Relaxed surfaces of Zr3NbO (Pm-3m)

Miller indices refer to the conventional cell with roughly a = 4.5 Å. A slab's termination, or an adsorbate's site, needn't be the most stable one. Unless it was free, the lattice is the bulk crystal's, which may come from another functional.

A (100) slab (3 Nb, 3 O and 9 Zr atoms), relaxed in r2SCAN with the first 5 atoms held:
15
Lattice="4.4872 0 0 0 4.4872 0 0 0 26.2179" pbc="T T F"
Nb 0 0 11.987
Zr 2.244 2.244 11.987
Zr 2.244 0 14.231
Zr 0 2.244 14.231
O 2.244 2.244 14.231
Zr 2.244 2.244 7.513
Nb 0 0 7.743
Zr 2.244 0 9.722
Zr 0 2.244 9.722
O 2.244 2.244 9.765
Zr 2.244 2.244 16.465
Nb 0 0 16.578
Zr 2.244 0 18.629
Zr 0 2.244 18.629
O 2.244 2.244 18.883

A (111) slab (6 Nb, 6 O and 18 Zr atoms), relaxed in r2SCAN with the first 10 atoms held:
30
Lattice="6.3458 0 0 3.1729 5.4956 0 0 0 29.2487" pbc="T T F"
O 3.173 1.832 12.681
Zr 1.586 0.916 13.977
Zr 4.759 0.916 13.977
Zr 3.173 3.664 13.977
Nb 6.346 3.664 13.977
O 0 0 15.272
Nb 3.173 1.832 16.567
Zr 6.346 1.832 16.567
Zr 4.759 4.58 16.567
Zr 7.932 4.58 16.567
O 0 0 7.704
Zr 6.346 1.82 8.717
Zr 4.749 4.586 8.717
Zr 7.943 4.586 8.717
Nb 3.173 1.832 9.133
O 6.346 3.664 10.041
Nb 0 0 11.312
Zr 4.769 2.754 11.367
Zr 7.922 2.754 11.367
Zr 6.346 5.484 11.367
O 6.346 3.664 17.843
Nb 0 0 19.231
Zr 4.762 2.75 19.159
Zr 7.929 2.75 19.159
Zr 6.346 5.492 19.159
O 3.173 1.832 20.464
Nb 6.346 3.664 21.529
Zr 1.568 0.905 21.715
Zr 4.778 0.905 21.715
Zr 3.173 3.686 21.715

A (310) slab (8 Nb, 8 O and 24 Zr atoms), relaxed in r2SCAN with the first 12 atoms held:
40
Lattice="4.4872 0 0 0 14.1897 0 0 0 26.3517" pbc="T T F"
Zr 2.244 2.128 11.757
Zr 2.244 9.223 11.757
Zr 0 0 12.466
O 2.244 0 12.466
Nb 0 7.095 12.466
Zr 2.244 4.966 13.176
Zr 2.244 12.061 13.176
Nb 0 2.838 13.885
Zr 0 9.933 13.885
O 2.244 9.933 13.885
Zr 2.244 0.709 14.595
Zr 2.244 7.804 14.595
Zr 2.244 0.682 7.671
O 2.244 12.716 8.127
Zr 0 12.79 8.404
Nb 0 5.523 8.551
Zr 2.244 3.582 8.978
Zr 2.244 10.715 9.119
Nb 0 1.477 9.489
O 2.244 8.576 9.545
Zr 0 8.469 9.63
Zr 2.244 6.428 10.223
Zr 2.244 13.556 10.366
Nb 0 11.345 11.029
Zr 0 4.271 11.057
O 2.244 4.264 11.092
Zr 0 5.72 15.263
O 2.244 5.698 15.272
Nb 0 12.739 15.371
Zr 2.244 3.549 15.856
Zr 2.244 10.424 16.123
Nb 0 8.471 16.552
Zr 0 1.451 16.713
O 2.244 1.406 16.888
Zr 2.244 13.344 17.23
Zr 2.244 6.342 17.432
Nb 0 4.333 17.764
Zr 0 11.154 17.982
O 2.244 11.435 18.142
Zr 2.244 2.824 18.667

A (110) slab (5 Nb, 5 O and 15 Zr atoms), relaxed in r2SCAN with the first 13 atoms held:
25
Lattice="4.4872 0 0 0 6.3458 0 0 0 30.8646" pbc="T T F"
Nb 0 0 12.259
Zr 0 3.173 12.259
O 2.244 3.173 12.259
Zr 2.244 1.586 13.846
Zr 2.244 4.759 13.846
Zr 0 0 15.432
O 2.244 0 15.432
Nb 0 3.173 15.432
Zr 2.244 1.586 17.019
Zr 2.244 4.759 17.019
Nb 0 0 18.605
Zr 0 3.173 18.605
O 2.244 3.173 18.605
Zr 2.244 1.927 7.999
O 2.244 6.295 9.01
Zr 0 6.196 9.106
Nb 0 2.844 9.404
Zr 2.244 4.473 10.348
Zr 2.244 1.318 10.873
Zr 2.244 1.318 19.991
Zr 2.244 4.473 20.517
Nb 0 2.844 21.46
Zr 0 6.196 21.759
O 2.244 6.295 21.854
Zr 2.244 1.927 22.865
